Relaxed structures from a DFT study of the I2 stacking fault on (0001) in a random hcp Ru0.667W0.333 alloy

They can include metastable forms and reference structures, such as a clean host or a free molecule. Learned potentials proposed many of the starting structures, and made any amorphous part.

The alloy (Ru48W24), relaxed in r2SCAN:
72
Lattice="8.233 -4.7533 0 0 9.5067 0 -1.3722 -0.7922 13.2199" pbc="T T T"
W 5.485 0.082 1.011
Ru 4.114 -2.365 1.092
Ru -0.008 0.017 1.122
W 2.719 0.012 1.105
Ru 1.363 2.34 1.149
Ru 4.09 2.371 1.119
Ru 6.853 2.412 1.121
W 0.073 4.62 1.101
Ru 2.76 4.71 1.108
Ru 5.525 4.77 1.145
Ru 6.865 -2.407 1.166
W 1.341 7.107 1.246
W 5.434 3.136 3.247
W 4.056 5.558 3.23
Ru 6.872 -3.994 3.34
W 5.519 -1.598 3.312
Ru 1.367 0.783 3.34
W 6.911 0.783 3.347
Ru 2.728 3.159 3.306
Ru 1.391 5.534 3.328
Ru -0.012 7.944 3.337
Ru 2.766 -1.559 3.358
Ru 4.106 0.777 3.362
Ru 0.013 3.151 3.365
W 1.411 7.105 5.429
Ru 6.862 -2.345 5.477
Ru 0.018 0 5.496
Ru 2.729 0.021 5.47
Ru 5.459 -0.012 5.52
Ru 1.381 2.362 5.496
Ru 4.138 2.382 5.506
W 6.835 2.386 5.523
Ru 0.006 4.726 5.477
Ru 4.126 -2.4 5.575
W 2.75 4.66 5.589
W 5.55 4.835 5.577
W 4.068 0.829 7.617
Ru 6.849 -3.976 7.746
Ru 2.749 -1.597 7.668
Ru 5.486 -1.571 7.682
Ru 1.372 0.796 7.685
W 6.887 0.819 7.697
W 0.001 3.116 7.656
Ru 2.714 3.175 7.733
Ru 4.11 5.546 7.722
Ru 5.482 3.173 7.754
Ru 1.37 5.542 7.761
W 0.047 8.01 7.821
W 4.09 -2.385 9.835
Ru 6.887 -2.396 9.875
Ru -0.01 0.031 9.938
W 2.744 -0.005 9.938
W 5.539 0.009 9.901
Ru 4.135 2.392 9.921
Ru 6.848 2.409 9.897
Ru 0.006 4.722 9.883
Ru 2.735 4.775 9.876
Ru 5.49 4.789 9.867
Ru 1.35 7.115 9.887
W 1.387 2.422 9.973
Ru 0.023 7.938 12.036
Ru 6.883 -3.976 12.107
Ru 2.709 -1.562 12.108
W 5.514 -1.648 12.053
Ru 1.36 0.798 12.11
Ru 4.052 0.844 12.093
W 6.805 0.882 12.149
Ru -0.008 3.16 12.107
Ru 2.775 3.155 12.094
Ru 5.486 3.21 12.078
W 1.344 5.535 12.09
W 4.114 5.461 12.179

The alloy (Ru48W24), relaxed in r2SCAN:
72
Lattice="8.233 -4.7533 0 0 9.5067 0 0 -1.5844 13.2206" pbc="T T T"
Ru 8.19 3.218 1.048
Ru 4.087 5.563 1.045
Ru 6.895 -3.99 1.07
W 2.723 -1.572 1.133
Ru 5.472 -1.626 1.126
Ru 1.358 0.806 1.068
W 4.091 0.842 1.069
Ru 0.022 3.111 1.076
Ru 2.749 3.183 1.051
Ru 5.506 3.216 1.058
W 1.382 5.467 1.136
W 6.829 0.777 1.153
W 5.402 4.804 3.211
W 6.84 -2.402 3.292
Ru 4.108 -2.343 3.326
Ru 0.025 -0.032 3.313
Ru 2.745 -0.027 3.304
W 6.831 2.391 3.25
Ru 2.75 4.728 3.312
Ru 1.345 7.155 3.334
Ru 5.459 -0.048 3.39
Ru 1.431 2.359 3.361
Ru 4.108 2.368 3.351
W 0.049 4.645 3.382
Ru 1.382 -0.809 5.519
Ru 4.105 -0.789 5.514
Ru 6.841 -0.793 5.545
Ru 0.013 1.612 5.5
Ru 2.746 1.559 5.535
Ru 5.509 1.574 5.529
W 8.214 1.592 5.517
Ru 1.403 3.94 5.508
W 2.779 6.3 5.461
Ru 5.485 -3.192 5.565
W 4.132 3.869 5.583
W 6.923 4.035 5.565
W 5.449 0.018 7.629
W 1.377 2.314 7.626
Ru 8.223 -4.765 7.708
Ru 4.119 -2.394 7.668
Ru 6.861 -2.368 7.666
Ru 2.752 -0.01 7.664
Ru 4.097 2.376 7.712
Ru 6.861 2.368 7.725
W 0.041 4.784 7.712
Ru 5.486 4.753 7.728
Ru 2.748 4.754 7.757
W 1.415 7.232 7.826
W 5.482 -3.194 9.816
Ru 8.207 -3.181 9.922
W 6.882 -0.764 9.897
Ru 5.492 1.601 9.944
Ru 8.212 1.619 9.942
Ru 1.385 3.91 9.884
Ru 4.118 3.963 9.873
Ru 6.867 3.963 9.885
Ru 2.726 6.329 9.912
Ru 1.357 -0.755 9.959
W 4.09 -0.804 9.992
W 2.742 1.622 9.995
W 2.758 4.756 12.004
Ru 8.224 -4.758 12.075
Ru 4.118 -2.362 12.116
Ru 2.733 0.014 12.127
Ru 5.503 0.016 12.076
Ru 1.374 2.378 12.102
Ru 4.102 2.364 12.098
Ru 6.815 2.391 12.09
W 0.044 4.846 12.086
W 5.516 4.759 12.137
Ru 1.385 7.162 12.064
W 6.901 -2.35 12.179

The alloy (Ru48W24), relaxed in r2SCAN:
72
Lattice="8.233 -4.7533 0 0 9.5067 0 1.3722 -0.7922 13.2208" pbc="T T T"
Ru 4.07 5.542 1.048
Ru 6.874 -3.969 1.059
Ru 5.481 -1.589 1.081
Ru 8.227 -1.603 1.065
Ru 1.363 0.791 1.084
W 4.1 0.773 1.051
Ru 2.786 3.166 1.061
Ru 5.488 3.192 1.083
Ru 8.225 3.197 1.052
W 1.342 5.426 1.111
W 2.678 7.885 1.137
W 6.869 0.834 1.158
Ru 2.725 1.563 3.227
W 6.869 3.924 3.218
W 5.462 6.281 3.181
Ru 8.286 -3.176 3.256
Ru 4.083 -0.764 3.286
W 6.825 -0.849 3.338
Ru 1.414 -0.747 3.287
Ru 5.468 1.597 3.326
Ru 1.432 3.953 3.281
Ru 4.093 3.966 3.271
Ru 2.77 6.311 3.29
W 8.265 1.588 3.364
W 8.237 -4.646 5.533
W 4.19 -2.327 5.474
Ru 2.739 -0.014 5.524
Ru 8.256 -0.048 5.534
Ru 5.467 0.07 5.528
Ru 4.133 2.34 5.537
Ru 1.366 2.42 5.509
Ru 6.838 2.381 5.507
Ru 2.71 4.759 5.47
W 1.379 7.144 5.513
Ru 6.875 -2.381 5.582
W 5.398 4.674 5.587
W 6.84 0.823 7.64
W 2.75 3.118 7.63
Ru 5.512 -1.586 7.724
Ru 8.238 -1.573 7.707
Ru 1.347 0.776 7.73
Ru 4.115 0.791 7.715
Ru 8.23 3.175 7.736
Ru 6.852 5.535 7.735
W 1.401 5.572 7.746
W 2.789 -1.509 7.782
Ru 5.472 3.168 7.756
Ru 4.115 5.546 7.761
W 6.846 -2.416 9.829
Ru 8.242 -4.757 9.886
Ru 2.728 0.032 9.942
W 8.254 0.001 9.914
Ru 1.367 2.35 9.896
Ru 6.873 2.39 9.938
Ru 2.763 4.697 9.887
Ru 5.483 4.755 9.876
Ru 4.08 7.117 9.899
Ru 1.348 7.169 9.924
W 5.471 -0.007 9.983
W 4.121 2.405 9.957
W 4.151 5.55 12.001
Ru 5.467 -1.583 12.102
Ru 2.754 -1.538 12.068
Ru 1.383 0.785 12.107
Ru 6.881 0.804 12.098
Ru 5.49 3.143 12.116
Ru 2.763 3.163 12.134
Ru 8.2 3.162 12.135
W 1.433 5.646 12.073
W 8.258 -1.581 12.183
Ru 4.103 0.794 12.167
W 6.885 5.51 12.164

The alloy (Ru48W24), relaxed in r2SCAN:
72
Lattice="8.233 -4.7533 0 0 9.5067 0 -1.3722 0.7922 13.2202" pbc="T T T"
Ru 5.494 -1.597 1.074
Ru 1.357 0.796 1.103
W 4.092 0.803 1.061
W 6.868 0.828 1.116
Ru 0.012 3.134 1.122
Ru 2.771 3.164 1.088
Ru 5.49 3.193 1.088
W 1.339 5.423 1.127
Ru 4.062 5.537 1.091
Ru 6.869 5.538 1.096
Ru -0.007 7.949 1.057
W 2.698 7.913 1.186
Ru 2.733 1.567 3.244
Ru 4.114 3.956 3.231
W 6.801 3.955 3.221
W 5.418 6.349 3.187
Ru 1.354 -0.77 3.276
Ru 4.109 -0.751 3.281
W 6.91 -0.82 3.314
Ru 0.017 1.56 3.269
Ru 5.485 1.588 3.274
Ru 1.39 3.972 3.288
Ru 2.758 6.345 3.302
W 0.057 6.383 3.368
W 2.823 -1.57 5.44
Ru 4.165 0.832 5.425
Ru 2.707 3.117 5.404
Ru 0.047 3.153 5.445
Ru 5.495 3.154 5.439
W 6.882 -3.869 5.522
Ru 5.452 -1.599 5.539
Ru 1.355 0.801 5.474
Ru 6.788 0.776 5.476
Ru 1.396 5.491 5.488
W 4.065 5.395 5.584
W 0.013 7.896 5.585
W 4.012 2.406 7.578
W -0.018 4.731 7.632
Ru 6.803 -2.38 7.739
Ru 2.751 -0.016 7.708
Ru 5.491 0.01 7.687
Ru 1.376 2.389 7.687
W 6.838 2.426 7.741
Ru 4.144 7.076 7.723
W 0.11 0.112 7.81
Ru 2.744 4.774 7.79
Ru 5.511 4.753 7.76
Ru 1.385 7.107 7.754
W 4.09 -0.817 9.828
Ru 5.499 -3.16 9.946
Ru 6.862 -0.813 9.939
Ru -0.01 1.629 9.943
W 5.507 1.597 9.89
Ru 4.132 3.964 9.948
Ru 0.023 6.29 9.889
Ru 2.754 6.356 9.924
Ru 1.332 8.693 9.925
W 2.731 1.566 9.96
W 1.388 3.986 9.987
Ru 6.854 3.994 9.959
W 1.387 7.147 12.019
Ru 6.87 -2.379 12.079
Ru 0.02 0.044 12.074
Ru 2.732 0.004 12.101
Ru 1.358 2.381 12.147
Ru 4.134 2.39 12.081
W 6.91 2.475 12.072
Ru 2.752 4.733 12.093
Ru 5.457 4.747 12.13
Ru 0.02 4.753 12.13
W 5.528 -0.011 12.179
W 4.136 7.088 12.175

The alloy (Ru48W24), relaxed in r2SCAN:
72
Lattice="8.233 -4.7533 0 0 9.5067 0 0 1.5844 13.2187" pbc="T T T"
W 4.078 0.803 1.041
Ru 5.509 -1.595 1.074
Ru 1.366 0.806 1.082
W 6.836 0.827 1.137
Ru 0.009 3.133 1.105
Ru 2.769 3.173 1.08
Ru 5.483 3.19 1.073
Ru 8.222 3.191 1.061
W 1.311 5.422 1.137
Ru 4.062 5.548 1.078
Ru 6.879 5.544 1.084
W 2.696 7.902 1.167
W 6.819 3.948 3.209
W 5.429 6.336 3.172
Ru 4.133 -0.765 3.307
W 6.9 -0.827 3.325
Ru 0.029 1.561 3.309
Ru 2.741 1.583 3.281
Ru 5.486 1.581 3.331
Ru 1.396 3.951 3.346
Ru 4.114 3.956 3.26
Ru 2.769 6.336 3.298
Ru 1.36 8.753 3.288
W 0.07 6.381 3.371
Ru 4.095 0.797 5.426
Ru 2.769 3.144 5.448
W 2.756 7.913 5.389
Ru 5.49 -1.623 5.508
Ru 1.386 0.79 5.483
Ru 6.819 0.773 5.477
Ru 0.015 3.201 5.471
Ru 5.503 3.181 5.463
Ru 1.392 5.514 5.475
W 6.921 5.61 5.526
W 8.184 3.141 5.563
W 4.113 5.461 5.564
Ru 4.139 -0.831 7.645
Ru 6.872 -0.806 7.634
Ru 2.767 1.571 7.617
W 5.44 1.6 7.576
W 1.466 3.799 7.647
Ru 8.206 -3.176 7.687
Ru 4.145 3.982 7.712
Ru 6.838 3.952 7.701
W 0.064 6.194 7.718
Ru 5.448 6.321 7.674
Ru 2.734 6.365 7.702
W 1.367 8.816 7.791
W 5.453 -0.06 9.823
Ru 2.729 0.004 9.935
Ru 1.37 2.393 9.942
W 6.877 2.476 9.855
Ru 5.477 4.797 9.94
Ru 8.212 4.805 9.938
Ru 1.346 7.121 9.902
Ru 4.135 7.142 9.891
Ru 6.856 -2.351 9.967
Ru 8.203 -0.025 9.955
W 4.024 2.419 9.981
W 2.69 4.869 9.959
W 2.79 7.945 12
Ru 1.395 0.823 12.132
Ru 4.124 0.798 12.116
Ru 0.014 3.157 12.099
Ru 2.737 3.194 12.131
Ru 5.518 3.163 12.105
Ru 4.116 5.528 12.116
Ru 6.821 5.531 12.15
W 0.058 8.017 12.104
W 5.528 -1.612 12.189
W 6.903 0.799 12.161
Ru 1.386 5.555 12.164

The alloy (Ru48W24), relaxed in r2SCAN:
72
Lattice="8.233 -4.7533 0 0 9.5067 0 1.3722 0.7922 13.2193" pbc="T T T"
Ru 5.488 -1.594 1.072
Ru 8.255 -1.618 1.124
Ru 1.381 0.792 1.124
W 4.08 0.791 1.091
W 6.825 0.806 1.114
Ru 2.781 3.175 1.125
Ru 5.489 3.178 1.088
Ru 8.226 3.183 1.101
W 1.293 5.435 1.106
Ru 4.071 5.544 1.091
Ru 6.865 5.56 1.125
W 2.713 7.888 1.17
W 6.821 3.942 3.183
W 5.43 6.353 3.179
Ru 8.259 -3.2 3.302
Ru 4.138 -0.757 3.317
W 6.906 -0.821 3.301
Ru 2.747 1.592 3.263
Ru 5.484 1.588 3.337
Ru 1.398 3.948 3.327
Ru 4.114 3.957 3.251
Ru 2.762 6.328 3.287
Ru 1.375 8.742 3.284
W 8.303 1.606 3.373
W 2.779 7.903 5.394
Ru 5.497 -1.596 5.542
Ru 8.247 -1.555 5.482
Ru 1.398 0.798 5.508
Ru 4.099 0.825 5.456
Ru 6.82 0.785 5.487
Ru 2.752 3.153 5.497
Ru 5.501 3.17 5.504
W 8.198 3.179 5.518
Ru 1.384 5.523 5.473
W 4.116 5.462 5.572
W 6.914 5.629 5.551
Ru 4.12 -0.798 7.623
Ru 6.86 -0.761 7.636
W 1.371 3.907 7.639
Ru 8.224 -3.176 7.703
Ru 2.754 1.602 7.66
W 5.454 1.608 7.652
W 8.263 1.598 7.673
Ru 4.087 3.97 7.668
Ru 6.86 3.963 7.684
Ru 2.733 6.328 7.703
Ru 5.48 6.334 7.65
W 1.437 8.806 7.769
W 5.52 -1.612 9.769
Ru 4.143 5.563 9.833
Ru 6.833 5.553 9.828
Ru 2.732 7.869 9.846
Ru 8.235 -1.602 9.865
W 4.006 0.736 9.947
Ru 1.346 0.826 9.928
Ru 5.476 3.163 9.891
Ru 8.17 3.173 9.852
Ru 1.395 5.565 9.902
W 6.927 0.822 9.992
W 2.729 3.199 9.986
W 4.096 7.128 12.01
W 1.303 7.244 12.016
Ru 2.747 0.023 12.135
Ru 5.5 0.017 12.086
Ru 1.411 2.331 12.143
Ru 4.112 2.379 12.121
Ru 6.82 2.412 12.102
Ru 5.493 4.751 12.13
W 6.864 -2.438 12.161
W 8.352 -0.067 12.159
Ru 2.806 4.76 12.186
Ru 8.22 4.771 12.163

The alloy (Ru48W24), relaxed in r2SCAN:
72
Lattice="8.2293 -4.7512 0 0 9.5023 0 -1.3715 -0.7919 13.225" pbc="T T T"
Ru 0.016 -0.022 1.121
Ru 2.737 -0.02 1.076
Ru 5.525 -0.001 1.142
W 4.074 2.297 1.132
Ru 1.362 2.43 1.094
Ru 6.873 2.362 1.125
Ru 2.723 4.746 1.095
W 5.493 4.679 1.052
Ru 1.389 7.12 1.124
W 4.093 -2.395 1.152
W 6.95 -2.402 1.17
Ru -0.015 4.762 1.204
W 1.321 0.838 3.173
Ru 6.848 -3.942 3.324
W 2.681 -1.587 3.343
Ru 5.494 -1.553 3.335
Ru 4.123 0.763 3.329
Ru 6.815 0.792 3.299
Ru 1.368 5.546 3.333
Ru 4.103 5.54 3.315
Ru -0.006 7.931 3.329
Ru 0.016 3.179 3.39
W 5.541 3.176 3.418
W 2.767 3.253 3.387
W 0.016 4.815 5.43
W 4.186 -2.4 5.506
Ru 6.897 -2.369 5.513
W -0.054 -0.025 5.454
Ru 5.482 -0.004 5.537
W 2.835 0.054 5.523
Ru 1.407 2.369 5.52
Ru 4.124 2.417 5.517
Ru 6.855 2.397 5.531
Ru 1.371 7.175 5.496
Ru 2.712 4.769 5.553
Ru 5.497 4.764 5.55
W -0.026 3.166 7.644
Ru 6.847 -3.984 7.701
Ru 5.484 -1.568 7.727
W 1.345 0.742 7.746
Ru 4.124 0.811 7.716
Ru 6.839 0.752 7.701
Ru 2.727 3.165 7.685
Ru 5.482 3.174 7.72
Ru 1.4 5.503 7.71
Ru 4.103 5.527 7.721
W 2.767 -1.627 7.823
W -0.062 7.812 7.811
Ru 4.157 -2.383 9.899
Ru 6.898 -2.399 9.876
Ru -0.038 0 9.881
Ru 2.769 0.015 9.92
W 5.435 -0.014 9.859
Ru 4.137 2.41 9.866
Ru 6.83 2.357 9.921
W 2.755 4.821 9.897
Ru 5.497 4.755 9.884
Ru 1.355 7.154 9.929
W 1.44 2.363 9.975
W -0.02 4.753 9.957
W 2.765 -1.631 12.045
Ru 6.797 -3.955 12.07
W 5.6 -1.597 12.137
W 1.206 0.73 12.148
Ru 6.844 0.821 12.139
Ru 0 3.152 12.096
Ru 2.711 3.182 12.114
Ru 5.478 3.18 12.054
Ru 4.127 5.526 12.141
Ru 0 7.863 12.072
W 4.121 0.935 12.151
Ru 1.364 5.566 12.157

The alloy (Ru48W24), relaxed in r2SCAN:
72
Lattice="8.2293 -4.7512 0 0 9.5023 0 0 -1.5837 13.2315" pbc="T T T"
Ru 1.38 0.727 1.037
Ru 4.094 5.553 1.037
W 6.87 -3.975 1.079
Ru 2.75 -1.586 1.059
Ru 4.132 0.792 1.103
Ru 6.889 0.801 1.081
Ru 2.76 3.205 1.086
W 5.447 3.163 1.074
Ru 8.187 3.209 1.072
Ru 1.369 5.53 1.053
W 5.442 -1.514 1.169
W 0.144 3.186 1.175
W 2.717 0.025 3.176
Ru 8.207 -4.723 3.319
W 4.059 -2.488 3.296
Ru 6.89 -2.336 3.316
Ru 2.712 4.741 3.304
Ru 5.48 4.736 3.306
Ru 5.537 0.007 3.353
Ru 8.198 -0.001 3.353
Ru 1.359 2.328 3.386
W 4.082 2.416 3.409
W 6.933 2.366 3.372
Ru 1.36 7.115 3.361
W 5.559 -3.18 5.51
W 1.318 -0.819 5.451
W 4.2 -0.756 5.468
Ru 6.853 -0.804 5.536
Ru 0.037 1.581 5.543
Ru 2.788 1.576 5.54
W 1.41 4.006 5.464
Ru 2.741 6.382 5.528
Ru 5.499 1.641 5.567
Ru 8.219 1.609 5.552
Ru 4.093 3.988 5.558
Ru 6.872 3.963 5.559
Ru 8.211 -4.785 7.712
Ru 6.842 -2.368 7.725
W 2.712 -0.044 7.736
Ru 5.479 0.013 7.692
Ru 8.22 -0.034 7.685
W 1.33 2.362 7.666
Ru 4.1 2.379 7.685
Ru 6.859 2.388 7.704
Ru 2.771 4.707 7.692
Ru 5.484 4.741 7.723
W 4.137 -2.411 7.828
W 1.31 7.028 7.782
W 6.831 -0.786 9.796
Ru 5.521 -3.162 9.923
Ru 1.354 -0.785 9.927
Ru 4.129 -0.773 9.898
Ru 0.026 1.561 9.905
Ru 5.512 1.599 9.891
W 4.152 4.026 9.899
Ru 6.866 3.96 9.935
W 2.793 1.582 9.974
Ru 8.208 1.568 9.958
W 1.381 3.984 9.99
Ru 2.716 6.387 9.952
Ru 8.19 -4.742 12.063
W 4.069 -2.4 12.053
W 6.894 -2.436 12.122
W 5.529 0.015 12.092
Ru 1.349 2.385 12.107
Ru 4.131 2.351 12.102
Ru 6.851 2.371 12.075
Ru 5.454 4.736 12.121
Ru 2.734 4.752 12.124
Ru 1.353 7.108 12.092
W 2.65 0.02 12.203
Ru 8.21 0.011 12.16

The alloy (Ru48W24), relaxed in r2SCAN:
72
Lattice="8.2293 -4.7512 0 0 9.5023 0 1.3715 -0.7919 13.23" pbc="T T T"
W 6.815 5.531 1.042
Ru 4.092 5.584 1.038
W 5.511 -1.517 1.121
Ru 1.361 0.744 1.061
Ru 4.131 0.796 1.104
Ru 6.891 0.81 1.122
W 5.442 3.127 1.073
Ru 2.76 3.191 1.063
Ru 8.227 3.174 1.075
Ru 1.356 5.542 1.07
Ru 2.754 7.906 1.06
W 8.29 -1.634 1.167
W 2.684 1.66 3.232
Ru 2.706 6.339 3.239
Ru 8.221 -3.183 3.3
W 4.092 -0.855 3.297
Ru 1.381 -0.797 3.259
Ru 6.887 -0.762 3.28
Ru 5.558 1.583 3.277
Ru 8.22 1.594 3.251
Ru 1.421 3.968 3.338
W 4.153 4.057 3.276
Ru 5.465 6.338 3.302
W 6.982 3.93 3.416
W 6.9 -2.461 5.441
Ru 4.135 -2.37 5.521
W 2.647 0.01 5.495
W 5.564 0.102 5.456
Ru 1.386 2.368 5.528
Ru 4.189 2.407 5.513
W 2.712 4.885 5.49
Ru 1.368 7.135 5.512
Ru 8.222 -4.713 5.595
Ru 8.19 -0.026 5.572
Ru 6.857 2.416 5.564
Ru 5.468 4.744 5.588
W 2.729 3.141 7.647
Ru 8.197 -1.574 7.73
W 4.082 0.748 7.735
Ru 6.858 0.824 7.722
Ru 5.467 3.146 7.711
Ru 1.359 5.513 7.716
Ru 4.141 5.493 7.731
W 5.493 -1.599 7.809
Ru 1.34 0.781 7.757
Ru 8.25 3.172 7.753
Ru 6.846 5.54 7.753
W 2.682 7.826 7.758
W 8.196 -0.009 9.797
Ru 6.879 -2.374 9.915
Ru 4.089 -2.334 9.934
Ru 2.724 0 9.901
Ru 5.496 0.02 9.911
Ru 1.4 2.363 9.891
Ru 6.879 2.396 9.894
Ru 8.234 4.742 9.93
W 5.505 4.8 9.88
Ru 1.358 7.108 9.941
W 4.157 2.365 9.995
W 2.746 4.768 9.97
W 5.44 -1.633 12.053
W 8.284 -1.649 12.081
Ru 1.342 0.79 12.087
W 6.908 0.809 12.099
Ru 2.716 3.172 12.114
Ru 5.502 3.151 12.144
Ru 8.244 3.158 12.104
Ru 6.829 5.514 12.095
Ru 2.73 7.892 12.111
W 4.028 0.786 12.244
Ru 1.355 5.538 12.188
Ru 4.104 5.533 12.163

The alloy (Ru48W24), relaxed in r2SCAN:
72
Lattice="8.2293 -4.7512 0 0 9.5023 0 -1.3715 0.7919 13.2238" pbc="T T T"
W 6.824 5.54 1.017
Ru 2.752 -1.588 1.092
Ru 1.352 0.754 1.091
Ru 4.128 0.802 1.095
Ru 6.88 0.811 1.13
W 5.435 3.123 1.101
Ru 2.76 3.207 1.068
Ru 1.357 5.553 1.116
Ru 4.099 5.57 1.053
Ru -0.007 7.935 1.099
W 5.496 -1.522 1.177
W 0.072 3.141 1.174
W 2.701 1.619 3.16
Ru -0.02 6.331 3.243
Ru 2.733 6.325 3.238
W 4.049 -0.819 3.332
Ru 6.861 -0.77 3.275
Ru -0.017 1.601 3.293
Ru 5.493 1.565 3.306
Ru 1.385 3.98 3.299
W 4.151 4.035 3.34
Ru 5.461 6.334 3.293
Ru 1.37 8.702 3.266
W 6.942 3.988 3.38
W 1.278 0.717 5.425
Ru 0.035 3.177 5.449
W 1.434 5.587 5.426
Ru 6.853 -3.932 5.497
Ru 2.772 -1.554 5.49
Ru 6.853 0.827 5.48
Ru 2.761 3.167 5.482
Ru 5.512 3.201 5.48
Ru 4.075 5.544 5.503
Ru 0.01 7.864 5.501
W 5.579 -1.622 5.571
W 4.153 0.923 5.559
W 1.423 2.311 7.632
W -0.08 4.746 7.636
Ru 5.458 -0.031 7.734
Ru 6.851 2.376 7.684
Ru 4.146 2.464 7.736
Ru 5.459 4.757 7.742
Ru 1.366 7.107 7.71
Ru 4.145 7.103 7.732
Ru 6.87 -2.36 7.786
W 2.779 -0.115 7.796
Ru 2.736 4.725 7.758
W -0.108 9.416 7.783
W 5.464 1.563 9.824
Ru 4.138 -0.786 9.944
Ru 6.878 -0.808 9.928
Ru 1.348 -0.738 9.94
Ru 2.755 1.581 9.921
W 1.408 3.928 9.918
Ru 4.142 3.979 9.937
Ru 5.496 6.32 9.95
W 2.752 6.388 9.901
Ru 0.012 1.592 9.963
Ru 6.836 3.943 9.959
W 0.017 6.345 9.983
Ru 6.838 -2.374 12.072
W 2.696 -0.054 12.054
W 5.543 -0.066 12.11
W 4.151 2.408 12.09
Ru 2.748 4.739 12.125
Ru 5.497 4.74 12.102
Ru -0.015 4.768 12.109
Ru 1.353 7.121 12.145
Ru 4.089 7.11 12.087
Ru -0.007 9.476 12.102
W 1.288 2.385 12.221
Ru 6.837 2.375 12.152

The alloy (Ru48W24), relaxed in r2SCAN:
72
Lattice="8.2293 -4.7512 0 0 9.5023 0 0 1.5837 13.2361" pbc="T T T"
W 6.842 5.537 0.991
Ru 4.095 5.561 1.044
Ru 1.353 0.743 1.093
Ru 4.131 0.799 1.092
Ru 6.88 0.804 1.109
W 0.072 3.141 1.149
W 5.454 3.124 1.077
Ru 2.766 3.202 1.068
Ru 8.222 3.171 1.077
Ru 1.351 5.551 1.107
Ru 2.749 7.905 1.065
W 5.503 -1.547 1.191
W 2.69 1.621 3.145
Ru 2.729 6.326 3.241
Ru 8.228 -3.151 3.334
W 4.033 -0.832 3.295
Ru 6.872 -0.774 3.287
Ru 5.488 1.557 3.315
Ru 8.195 1.58 3.276
Ru 1.379 3.969 3.335
Ru 5.478 6.308 3.311
Ru 1.355 8.699 3.3
W 4.117 4.026 3.366
W 6.921 3.968 3.404
W 1.4 5.611 5.397
W 5.57 -1.608 5.462
W 1.348 0.761 5.466
W 4.184 0.835 5.495
Ru 6.855 0.78 5.486
Ru 0.034 3.18 5.49
Ru 2.763 3.169 5.5
Ru 5.471 3.21 5.469
Ru 8.227 3.179 5.482
Ru 4.083 5.567 5.511
Ru 6.88 5.563 5.502
Ru 2.737 7.944 5.494
Ru 5.489 1.576 7.645
Ru 4.103 3.976 7.645
Ru 6.864 3.965 7.629
W 4.115 -0.796 7.723
Ru 6.802 -0.798 7.664
Ru 0.03 1.605 7.676
Ru 8.199 1.563 7.652
W 1.287 4.033 7.692
Ru 2.79 6.301 7.689
Ru 5.484 6.361 7.696
W 1.264 8.623 7.74
W 2.737 1.712 7.816
W 6.837 2.42 9.777
Ru 2.694 0.017 9.932
Ru 5.501 -0.01 9.905
Ru 4.148 2.344 9.918
W 2.841 4.623 9.929
Ru 0.009 4.725 9.937
Ru 5.524 4.774 9.942
Ru 6.847 -2.371 9.966
Ru 1.353 2.345 9.952
W 1.368 7.06 10.009
W 4.178 7.16 9.961
Ru 0.028 9.487 9.95
Ru 5.479 -1.572 12.138
Ru 8.214 -1.583 12.132
W 4.078 0.727 12.067
Ru 1.377 0.761 12.145
W 6.919 0.763 12.099
W 5.5 3.203 12.097
Ru 1.356 5.539 12.139
Ru 6.881 5.513 12.12
W 2.659 3.176 12.238
Ru 8.207 3.16 12.162
Ru 4.128 5.537 12.152
Ru 2.735 7.909 12.162

The alloy (Ru48W24), relaxed in r2SCAN:
72
Lattice="8.2293 -4.7512 0 0 9.5023 0 1.3715 0.7919 13.2272" pbc="T T T"
W 6.811 5.584 1.036
W 5.516 -1.487 1.134
Ru 1.364 0.746 1.126
Ru 4.126 0.806 1.089
Ru 6.886 0.801 1.123
W 5.456 3.137 1.052
Ru 2.775 3.21 1.095
Ru 8.204 3.204 1.126
Ru 4.096 5.57 1.076
Ru 2.738 7.9 1.099
W 8.326 -1.616 1.161
Ru 1.354 5.553 1.155
W 2.707 1.615 3.151
Ru 2.731 6.316 3.247
Ru 8.22 -3.157 3.316
W 4.038 -0.847 3.29
Ru 6.872 -0.781 3.28
Ru 5.507 1.574 3.297
Ru 8.201 1.577 3.256
Ru 5.483 6.313 3.294
Ru 1.362 8.702 3.302
Ru 1.384 3.971 3.352
W 4.129 4.037 3.357
W 6.928 3.952 3.412
W 1.32 0.769 5.434
W 4.21 0.835 5.445
W 1.388 5.602 5.441
W 5.559 -1.607 5.49
Ru 8.268 -1.579 5.502
Ru 6.856 0.794 5.508
Ru 2.774 3.166 5.505
Ru 5.486 3.206 5.513
Ru 8.229 3.192 5.52
Ru 4.066 5.552 5.534
Ru 6.878 5.55 5.548
Ru 2.742 7.949 5.503
Ru 8.233 -3.187 7.672
Ru 6.851 -0.779 7.658
W 2.733 1.521 7.714
Ru 8.203 1.547 7.662
Ru 5.473 1.596 7.672
W 1.352 3.947 7.684
Ru 4.109 3.954 7.652
Ru 6.851 3.961 7.682
Ru 2.776 6.284 7.69
Ru 5.467 6.33 7.661
W 4.133 -0.833 7.796
W 1.344 8.609 7.767
W 6.806 0.782 9.788
Ru 5.477 3.162 9.839
Ru 5.543 -1.615 9.87
Ru 8.199 -1.631 9.869
Ru 1.388 0.821 9.853
Ru 4.108 0.812 9.922
Ru 8.189 3.193 9.902
Ru 6.855 5.547 9.87
W 4.208 5.574 9.881
W 1.357 5.724 9.896
W 2.69 3.167 9.962
Ru 2.776 7.978 9.958
Ru 6.8 -2.408 12.1
W 5.376 -0.089 12.091
W 8.308 -0.114 12.086
Ru 2.726 -0.039 12.148
Ru 1.368 2.335 12.126
W 6.93 2.353 12.062
Ru 2.751 4.78 12.128
W 4.056 2.437 12.215
Ru 8.237 4.728 12.15
Ru 5.528 4.751 12.153
Ru 1.359 7.132 12.158
Ru 4.083 7.106 12.176
